Relaxed surfaces of TaB (I41/amd)

Miller indices refer to the conventional cell with roughly a = 3.2 Å, c = 17.4 Å. A slab's termination, or an adsorbate's site, needn't be the most stable one. Unless it was free, the lattice is the bulk crystal's, which may come from another functional.

A (112) slab (16 B and 16 Ta atoms), relaxed in r2SCAN:
32
Lattice="4.5429 0 0 0 8.9984 0 0 0 22.3266" pbc="T T F"
B 4.001 0.107 7.527
B 2.813 4.606 7.527
Ta 1.74 0.729 7.691
Ta 0.531 5.228 7.691
B 1.763 3.2 7.891
B 0.508 7.699 7.891
Ta 4.001 2.548 8.12
Ta 2.813 7.047 8.12
B 0.516 4.018 9.704
B 1.756 8.517 9.704
Ta 4.002 0.216 9.851
Ta 2.812 4.715 9.851
Ta 1.722 1.977 10.264
Ta 0.549 6.476 10.264
B 3.988 2.704 10.453
B 2.826 7.203 10.453
B 2.826 3.428 11.874
B 3.988 7.927 11.874
Ta 0.549 4.155 12.063
Ta 1.722 8.654 12.063
Ta 4.002 1.416 12.476
Ta 2.812 5.915 12.476
B 1.756 2.113 12.623
B 0.516 6.613 12.623
Ta 2.813 3.584 14.207
Ta 4.001 8.083 14.207
B 0.508 2.931 14.436
B 1.763 7.431 14.436
Ta 1.74 0.903 14.636
Ta 0.531 5.402 14.636
B 4.001 1.525 14.799
B 2.813 6.024 14.799

A (112) slab with H added as an adsorbate (32 B, 1 H and 32 Ta atoms), relaxed in r2SCAN with the first 32 atoms held:
65
Lattice="-9.0858 0 0 -4.5429 -8.9984 0 0 0 22.3266" pbc="T T F"
B -9.628 -8.891 6.277
B -5.085 -8.891 6.277
B -10.815 -4.392 6.277
B -6.272 -4.392 6.277
Ta -11.889 -8.269 6.441
Ta -7.346 -8.269 6.441
Ta -8.554 -3.77 6.441
Ta -4.011 -3.77 6.441
B -11.866 -5.798 6.641
B -7.323 -5.798 6.641
B -8.578 -1.299 6.641
B -4.035 -1.299 6.641
Ta -9.627 -6.45 6.87
Ta -5.084 -6.45 6.87
Ta -6.273 -1.951 6.87
Ta -1.73 -1.951 6.87
B -8.57 -4.98 8.454
B -4.027 -4.98 8.454
B -7.33 -0.481 8.454
B -2.787 -0.481 8.454
Ta -9.626 -8.782 8.601
Ta -5.083 -8.782 8.601
Ta -10.817 -4.283 8.601
Ta -6.274 -4.283 8.601
Ta -11.907 -7.022 9.014
Ta -7.364 -7.022 9.014
Ta -8.536 -2.523 9.014
Ta -3.994 -2.523 9.014
B -9.64 -6.295 9.203
B -5.097 -6.295 9.203
B -6.26 -1.795 9.203
B -1.717 -1.795 9.203
B -10.808 -5.567 10.626
B -6.264 -5.568 10.629
B -5.096 -1.067 10.63
B -0.556 -1.07 10.624
Ta -8.539 -4.847 10.813
Ta -3.994 -4.847 10.815
Ta -7.363 -0.344 10.811
Ta -2.825 -0.345 10.81
Ta -9.629 -7.573 11.221
Ta -5.087 -7.585 11.222
Ta -6.271 -3.082 11.235
Ta -1.734 -3.085 11.224
B -11.876 -6.892 11.366
B -7.331 -6.89 11.366
B -8.56 -2.379 11.396
B -4.025 -2.387 11.372
Ta -10.827 -5.437 12.963
Ta -6.286 -5.434 12.962
Ta -5.088 -0.911 12.955
Ta -0.562 -0.914 12.954
B -7.373 -1.593 13.087
B -8.589 -6.077 13.199
B -4.043 -6.074 13.201
B -2.788 -1.581 13.151
Ta -11.898 -8.107 13.371
Ta -7.359 -8.109 13.375
Ta -8.595 -3.62 13.379
Ta -4.015 -3.619 13.365
B -5.09 -7.491 13.55
B -1.746 -2.994 13.547
B -9.634 -7.498 13.55
B -6.338 -3.029 13.567
H -5.376 -2.487 14.344

A (112) slab with H added as an adsorbate (32 B, 1 H and 32 Ta atoms), relaxed in r2SCAN with the first 32 atoms held:
65
Lattice="-9.0858 0 0 -4.5429 -8.9984 0 0 0 22.3266" pbc="T T F"
B -9.628 -8.891 6.277
B -5.085 -8.891 6.277
B -10.815 -4.392 6.277
B -6.272 -4.392 6.277
Ta -11.889 -8.269 6.441
Ta -7.346 -8.269 6.441
Ta -8.554 -3.77 6.441
Ta -4.011 -3.77 6.441
B -11.866 -5.798 6.641
B -7.323 -5.798 6.641
B -8.578 -1.299 6.641
B -4.035 -1.299 6.641
Ta -9.627 -6.45 6.87
Ta -5.084 -6.45 6.87
Ta -6.273 -1.951 6.87
Ta -1.73 -1.951 6.87
B -8.57 -4.98 8.454
B -4.027 -4.98 8.454
B -7.33 -0.481 8.454
B -2.787 -0.481 8.454
Ta -9.626 -8.782 8.601
Ta -5.083 -8.782 8.601
Ta -10.817 -4.283 8.601
Ta -6.274 -4.283 8.601
Ta -11.907 -7.022 9.014
Ta -7.364 -7.022 9.014
Ta -8.536 -2.523 9.014
Ta -3.994 -2.523 9.014
B -9.64 -6.295 9.203
B -5.097 -6.295 9.203
B -6.26 -1.795 9.203
B -1.717 -1.795 9.203
B -10.801 -5.574 10.619
B -6.262 -5.575 10.625
B -5.103 -1.065 10.625
B -0.554 -1.07 10.646
Ta -8.533 -4.851 10.813
Ta -4 -4.845 10.808
Ta -7.373 -0.341 10.813
Ta -2.82 -0.347 10.815
Ta -9.627 -7.587 11.222
Ta -5.089 -7.586 11.222
Ta -6.274 -3.08 11.227
Ta -1.727 -3.098 11.218
B -11.875 -6.884 11.363
B -7.331 -6.896 11.376
B -8.573 -2.393 11.37
B -4.003 -2.373 11.406
B -2.895 -1.701 12.92
Ta -10.818 -5.428 12.951
Ta -6.284 -5.425 12.958
Ta -5.123 -0.915 12.952
Ta -0.586 -0.925 13.021
B -8.582 -6.075 13.206
B -4.024 -6.053 13.155
B -7.36 -1.572 13.165
Ta -11.9 -8.096 13.367
Ta -7.342 -8.106 13.409
Ta -8.579 -3.602 13.378
Ta -4.037 -3.635 13.386
B -5.059 -7.409 13.524
B -1.773 -3.027 13.526
B -9.625 -7.489 13.551
B -6.295 -2.978 13.553
H -1.721 -0.291 14.415

A (112) slab with H added as an adsorbate (32 B, 1 H and 32 Ta atoms), relaxed in r2SCAN with the first 32 atoms held:
65
Lattice="-9.0858 0 0 -4.5429 -8.9984 0 0 0 22.3266" pbc="T T F"
B -9.628 -8.891 6.277
B -5.085 -8.891 6.277
B -10.815 -4.392 6.277
B -6.272 -4.392 6.277
Ta -11.889 -8.269 6.441
Ta -7.346 -8.269 6.441
Ta -8.554 -3.77 6.441
Ta -4.011 -3.77 6.441
B -11.866 -5.798 6.641
B -7.323 -5.798 6.641
B -8.578 -1.299 6.641
B -4.035 -1.299 6.641
Ta -9.627 -6.45 6.87
Ta -5.084 -6.45 6.87
Ta -6.273 -1.951 6.87
Ta -1.73 -1.951 6.87
B -8.57 -4.98 8.454
B -4.027 -4.98 8.454
B -7.33 -0.481 8.454
B -2.787 -0.481 8.454
Ta -9.626 -8.782 8.601
Ta -5.083 -8.782 8.601
Ta -10.817 -4.283 8.601
Ta -6.274 -4.283 8.601
Ta -11.907 -7.022 9.014
Ta -7.364 -7.022 9.014
Ta -8.536 -2.523 9.014
Ta -3.994 -2.523 9.014
B -9.64 -6.295 9.203
B -5.097 -6.295 9.203
B -6.26 -1.795 9.203
B -1.717 -1.795 9.203
B -10.805 -5.565 10.636
B -6.26 -5.567 10.626
B -5.096 -1.068 10.623
B -0.551 -1.069 10.625
Ta -8.537 -4.846 10.809
Ta -3.996 -4.843 10.811
Ta -7.361 -0.344 10.81
Ta -2.817 -0.346 10.814
Ta -9.625 -7.583 11.228
Ta -5.082 -7.581 11.226
Ta -6.275 -3.077 11.223
Ta -1.732 -3.079 11.238
B -11.876 -6.88 11.381
B -7.329 -6.888 11.373
B -8.577 -2.388 11.362
B -4.031 -2.388 11.362
Ta -10.815 -5.431 12.975
Ta -6.27 -5.42 12.959
Ta -5.079 -0.917 12.957
Ta -0.524 -0.915 12.964
B -4.034 -6.082 13.142
B -8.574 -6.067 13.178
B -7.304 -1.565 13.22
B -2.776 -1.552 13.193
Ta -11.882 -8.101 13.384
Ta -7.338 -8.095 13.38
Ta -8.524 -3.594 13.354
Ta -4.026 -3.591 13.36
B -9.62 -7.482 13.555
B -5.075 -7.49 13.551
B -6.271 -2.99 13.555
B -1.722 -2.952 13.578
H -2.29 -3.893 14.362

A (112) slab with H added as an adsorbate (32 B, 1 H and 32 Ta atoms), relaxed in r2SCAN with the first 32 atoms held:
65
Lattice="-9.0858 0 0 -4.5429 -8.9984 0 0 0 22.3266" pbc="T T F"
B -9.628 -8.891 6.277
B -5.085 -8.891 6.277
B -10.815 -4.392 6.277
B -6.272 -4.392 6.277
Ta -11.889 -8.269 6.441
Ta -7.346 -8.269 6.441
Ta -8.554 -3.77 6.441
Ta -4.011 -3.77 6.441
B -11.866 -5.798 6.641
B -7.323 -5.798 6.641
B -8.578 -1.299 6.641
B -4.035 -1.299 6.641
Ta -9.627 -6.45 6.87
Ta -5.084 -6.45 6.87
Ta -6.273 -1.951 6.87
Ta -1.73 -1.951 6.87
B -8.57 -4.98 8.454
B -4.027 -4.98 8.454
B -7.33 -0.481 8.454
B -2.787 -0.481 8.454
Ta -9.626 -8.782 8.601
Ta -5.083 -8.782 8.601
Ta -10.817 -4.283 8.601
Ta -6.274 -4.283 8.601
Ta -11.907 -7.022 9.014
Ta -7.364 -7.022 9.014
Ta -8.536 -2.523 9.014
Ta -3.994 -2.523 9.014
B -9.64 -6.295 9.203
B -5.097 -6.295 9.203
B -6.26 -1.795 9.203
B -1.717 -1.795 9.203
B -10.801 -5.571 10.626
B -6.261 -5.572 10.621
B -5.097 -1.073 10.626
B -0.557 -1.077 10.619
Ta -8.536 -4.843 10.812
Ta -3.996 -4.848 10.809
Ta -7.361 -0.344 10.814
Ta -2.825 -0.346 10.816
Ta -9.631 -7.586 11.226
Ta -5.085 -7.591 11.216
Ta -6.263 -3.092 11.225
Ta -1.733 -3.098 11.22
B -11.894 -6.875 11.397
B -7.335 -6.89 11.375
B -8.565 -2.389 11.371
B -4.014 -2.372 11.403
Ta -6.267 -5.422 12.946
Ta -0.55 -0.924 12.943
B -4 -6.117 13.03
Ta -10.797 -5.415 12.955
Ta -5.1 -0.92 12.958
B -2.817 -1.615 13.082
B -8.559 -6.086 13.168
B -7.339 -1.582 13.161
Ta -11.889 -8.115 13.394
Ta -7.342 -8.107 13.385
Ta -8.552 -3.606 13.387
B -9.631 -7.48 13.547
B -5.084 -7.488 13.525
B -6.286 -2.976 13.536
B -1.707 -2.966 13.528
Ta -3.998 -3.638 13.556
H -3.918 -3.77 15.351

A (112) slab with N added as an adsorbate (32 B, 1 N and 32 Ta atoms), relaxed in r2SCAN with the first 32 atoms held:
65
Lattice="-9.0858 0 0 -4.5429 -8.9984 0 0 0 22.3266" pbc="T T F"
B -9.628 -8.891 6.277
B -5.085 -8.891 6.277
B -10.815 -4.392 6.277
B -6.272 -4.392 6.277
Ta -11.889 -8.269 6.441
Ta -7.346 -8.269 6.441
Ta -8.554 -3.77 6.441
Ta -4.011 -3.77 6.441
B -11.866 -5.798 6.641
B -7.323 -5.798 6.641
B -8.578 -1.299 6.641
B -4.035 -1.299 6.641
Ta -9.627 -6.45 6.87
Ta -5.084 -6.45 6.87
Ta -6.273 -1.951 6.87
Ta -1.73 -1.951 6.87
B -8.57 -4.98 8.454
B -4.027 -4.98 8.454
B -7.33 -0.481 8.454
B -2.787 -0.481 8.454
Ta -9.626 -8.782 8.601
Ta -5.083 -8.782 8.601
Ta -10.817 -4.283 8.601
Ta -6.274 -4.283 8.601
Ta -11.907 -7.022 9.014
Ta -7.364 -7.022 9.014
Ta -8.536 -2.523 9.014
Ta -3.994 -2.523 9.014
B -9.64 -6.295 9.203
B -5.097 -6.295 9.203
B -6.26 -1.795 9.203
B -1.717 -1.795 9.203
B -10.799 -5.58 10.623
B -6.269 -5.568 10.602
B -5.092 -1.057 10.634
B -0.553 -1.092 10.626
Ta -8.542 -4.851 10.803
Ta -3.993 -4.844 10.816
Ta -7.376 -0.343 10.832
Ta -2.809 -0.342 10.831
Ta -9.628 -7.593 11.234
Ta -5.093 -7.557 11.198
Ta -6.268 -3.076 11.209
Ta -1.73 -3.11 11.208
B -11.884 -6.88 11.383
B -7.34 -6.883 11.381
B -8.549 -2.405 11.367
B -4.006 -2.373 11.401
Ta -6.29 -5.37 12.912
Ta -10.797 -5.442 12.956
B -2.83 -1.661 13.007
B -7.352 -1.633 13.017
Ta -0.563 -1.024 12.99
Ta -5.109 -0.913 12.97
B -3.983 -5.985 13.076
B -8.558 -6.129 13.153
Ta -11.969 -8.113 13.394
Ta -7.259 -8.071 13.417
Ta -8.562 -3.644 13.377
Ta -4.033 -3.604 13.392
B -1.757 -3.053 13.523
B -6.292 -2.985 13.534
B -9.614 -7.548 13.564
B -5.104 -7.111 13.74
N -5.022 -8.437 14.245

A (112) slab with N added as an adsorbate (32 B, 1 N and 32 Ta atoms), relaxed in r2SCAN with the first 32 atoms held:
65
Lattice="-9.0858 0 0 -4.5429 -8.9984 0 0 0 22.3266" pbc="T T F"
B -9.628 -8.891 6.277
B -5.085 -8.891 6.277
B -10.815 -4.392 6.277
B -6.272 -4.392 6.277
Ta -11.889 -8.269 6.441
Ta -7.346 -8.269 6.441
Ta -8.554 -3.77 6.441
Ta -4.011 -3.77 6.441
B -11.866 -5.798 6.641
B -7.323 -5.798 6.641
B -8.578 -1.299 6.641
B -4.035 -1.299 6.641
Ta -9.627 -6.45 6.87
Ta -5.084 -6.45 6.87
Ta -6.273 -1.951 6.87
Ta -1.73 -1.951 6.87
B -8.57 -4.98 8.454
B -4.027 -4.98 8.454
B -7.33 -0.481 8.454
B -2.787 -0.481 8.454
Ta -9.626 -8.782 8.601
Ta -5.083 -8.782 8.601
Ta -10.817 -4.283 8.601
Ta -6.274 -4.283 8.601
Ta -11.907 -7.022 9.014
Ta -7.364 -7.022 9.014
Ta -8.536 -2.523 9.014
Ta -3.994 -2.523 9.014
B -9.64 -6.295 9.203
B -5.097 -6.295 9.203
B -6.26 -1.795 9.203
B -1.717 -1.795 9.203
B -10.805 -5.573 10.618
B -6.261 -5.567 10.624
B -5.105 -1.064 10.618
B -0.558 -1.07 10.651
Ta -8.542 -4.855 10.803
Ta -3.996 -4.85 10.816
Ta -7.377 -0.339 10.804
Ta -2.823 -0.335 10.802
Ta -9.631 -7.582 11.213
Ta -5.092 -7.571 11.22
Ta -6.276 -3.095 11.218
Ta -1.717 -3.09 11.241
B -11.875 -6.9 11.344
B -7.343 -6.889 11.36
B -8.56 -2.366 11.443
B -3.994 -2.352 11.425
Ta -10.858 -5.48 12.943
B -7.35 -1.627 12.918
B -2.933 -1.629 12.896
Ta -6.287 -5.439 12.97
Ta -5.142 -0.901 12.952
Ta -0.594 -0.918 13.069
B -8.594 -6.095 13.174
B -4.067 -6.081 13.238
Ta -7.369 -8.104 13.344
Ta -11.923 -8.097 13.36
Ta -8.59 -3.622 13.434
Ta -4.066 -3.639 13.377
B -6.303 -3.013 13.53
B -9.651 -7.5 13.559
B -5.117 -7.49 13.558
B -1.851 -2.99 13.68
N -9.803 -2.421 14.448

A (112) slab (32 B and 32 Ta atoms), relaxed in r2SCAN with the first 32 atoms held:
64
Lattice="-9.0858 0 0 -4.5429 -8.9984 0 0 0 22.3266" pbc="T T F"
B -9.628 -8.891 6.277
B -5.085 -8.891 6.277
B -10.815 -4.392 6.277
B -6.272 -4.392 6.277
Ta -11.889 -8.269 6.441
Ta -7.346 -8.269 6.441
Ta -8.554 -3.77 6.441
Ta -4.011 -3.77 6.441
B -11.866 -5.798 6.641
B -7.323 -5.798 6.641
B -8.578 -1.299 6.641
B -4.035 -1.299 6.641
Ta -9.627 -6.45 6.87
Ta -5.084 -6.45 6.87
Ta -6.273 -1.951 6.87
Ta -1.73 -1.951 6.87
B -8.57 -4.98 8.454
B -4.027 -4.98 8.454
B -7.33 -0.481 8.454
B -2.787 -0.481 8.454
Ta -9.626 -8.782 8.601
Ta -5.083 -8.782 8.601
Ta -10.817 -4.283 8.601
Ta -6.274 -4.283 8.601
Ta -11.907 -7.022 9.014
Ta -7.364 -7.022 9.014
Ta -8.536 -2.523 9.014
Ta -3.994 -2.523 9.014
B -9.64 -6.295 9.203
B -5.097 -6.295 9.203
B -6.26 -1.795 9.203
B -1.717 -1.795 9.203
B -10.803 -5.569 10.625
B -6.26 -5.569 10.625
B -5.098 -1.07 10.625
B -0.555 -1.07 10.625
Ta -8.537 -4.844 10.813
Ta -3.994 -4.843 10.813
Ta -7.363 -0.345 10.813
Ta -2.82 -0.344 10.813
Ta -9.626 -7.583 11.226
Ta -5.084 -7.583 11.227
Ta -6.274 -3.084 11.226
Ta -1.731 -3.084 11.226
B -11.873 -6.888 11.372
B -7.33 -6.887 11.372
B -8.571 -2.389 11.372
B -4.027 -2.388 11.373
Ta -10.818 -5.417 12.959
Ta -6.273 -5.418 12.959
Ta -5.085 -0.918 12.959
Ta -0.541 -0.919 12.959
B -8.578 -6.071 13.187
B -4.035 -6.07 13.192
B -7.323 -1.571 13.19
B -2.781 -1.572 13.186
Ta -11.887 -8.1 13.385
Ta -7.345 -8.1 13.385
Ta -8.557 -3.601 13.384
Ta -4.014 -3.601 13.385
B -9.627 -7.478 13.549
B -5.084 -7.479 13.55
B -6.274 -2.98 13.55
B -1.731 -2.98 13.549

A (001) slab (4 B and 4 Ta atoms), relaxed in r2SCAN:
8
Lattice="3.2123 0 0 0 3.2123 0 0 0 22.5529" pbc="T T F"
B 1.606 2.409 7.702
Ta 0 0.803 8.118
Ta 1.606 2.409 10.045
B 0 0.803 10.666
B 1.606 0.803 11.887
Ta 0 2.409 12.508
Ta 1.606 0.803 14.435
B 0 2.409 14.851

A (001) slab with H added as an adsorbate (16 B, 1 H and 16 Ta atoms), relaxed in r2SCAN with the first 16 atoms held:
33
Lattice="6.4247 0 0 0 6.4247 0 0 0 22.5529" pbc="T T F"
B 1.606 2.409 6.452
B 4.818 2.409 6.452
B 1.606 5.622 6.452
B 4.818 5.622 6.452
Ta 0 0.803 6.868
Ta 3.212 0.803 6.868
Ta 0 4.015 6.868
Ta 3.212 4.015 6.868
Ta 1.606 2.409 8.795
Ta 4.818 2.409 8.795
Ta 1.606 5.622 8.795
Ta 4.818 5.622 8.795
B 0 0.803 9.416
B 3.212 0.803 9.416
B 0 4.015 9.416
B 3.212 4.015 9.416
B 1.603 0.802 10.631
B 4.822 0.802 10.631
B 1.603 4.017 10.625
B 4.821 4.017 10.625
Ta 0 2.408 11.261
Ta 3.212 2.415 11.253
Ta 0 5.623 11.274
Ta 3.212 5.628 11.256
Ta 1.625 0.799 13.182
Ta 4.8 0.799 13.182
Ta 1.623 4.001 13.16
Ta 4.802 4.001 13.16
B 3.212 2.388 13.602
B 0 2.451 13.579
B 0 5.568 13.624
B 3.212 5.614 13.611
H 0 0.223 14.352

A (001) slab with H added as an adsorbate (16 B, 1 H and 16 Ta atoms), relaxed in r2SCAN with the first 16 atoms held:
33
Lattice="6.4247 0 0 0 6.4247 0 0 0 22.5529" pbc="T T F"
B 1.606 2.409 6.452
B 4.818 2.409 6.452
B 1.606 5.622 6.452
B 4.818 5.622 6.452
Ta 0 0.803 6.868
Ta 3.212 0.803 6.868
Ta 0 4.015 6.868
Ta 3.212 4.015 6.868
Ta 1.606 2.409 8.795
Ta 4.818 2.409 8.795
Ta 1.606 5.622 8.795
Ta 4.818 5.622 8.795
B 0 0.803 9.416
B 3.212 0.803 9.416
B 0 4.015 9.416
B 3.212 4.015 9.416
B 1.6 0.809 10.625
B 4.825 0.809 10.625
B 1.6 4.009 10.625
B 4.825 4.009 10.625
Ta 3.212 2.409 11.234
Ta 3.212 5.622 11.235
Ta 0 2.409 11.342
Ta 0 5.622 11.255
Ta 1.633 0.781 13.152
Ta 4.791 0.781 13.152
Ta 1.633 4.038 13.152
Ta 4.791 4.038 13.152
B 3.212 2.409 13.582
B 0 5.622 13.559
B 3.212 5.622 13.622
B 0 2.409 13.665
H 0 2.409 14.884

A (001) slab with N added as an adsorbate (16 B, 1 N and 16 Ta atoms), relaxed in r2SCAN with the first 16 atoms held:
33
Lattice="6.4247 0 0 0 6.4247 0 0 0 22.5529" pbc="T T F"
B 1.606 2.409 6.452
B 4.818 2.409 6.452
B 1.606 5.622 6.452
B 4.818 5.622 6.452
Ta 0 0.803 6.868
Ta 3.212 0.803 6.868
Ta 0 4.015 6.868
Ta 3.212 4.015 6.868
Ta 1.606 2.409 8.795
Ta 4.818 2.409 8.795
Ta 1.606 5.622 8.795
Ta 4.818 5.622 8.795
B 0 0.803 9.416
B 3.212 0.803 9.416
B 0 4.015 9.416
B 3.212 4.015 9.416
B 1.606 0.808 10.609
B 4.819 0.81 10.609
B 1.606 4.011 10.609
B 4.819 4.009 10.609
Ta 3.232 5.622 11.219
Ta 6.406 5.622 11.219
Ta 3.223 2.409 11.289
Ta 6.415 2.409 11.289
Ta 1.606 0.717 13.125
Ta 1.606 4.102 13.125
Ta 4.819 0.795 13.178
Ta 4.819 4.024 13.178
B 3.241 5.622 13.556
B 6.397 5.622 13.556
B 0.181 2.41 13.806
B 3.032 2.41 13.806
N 1.607 2.41 14.38
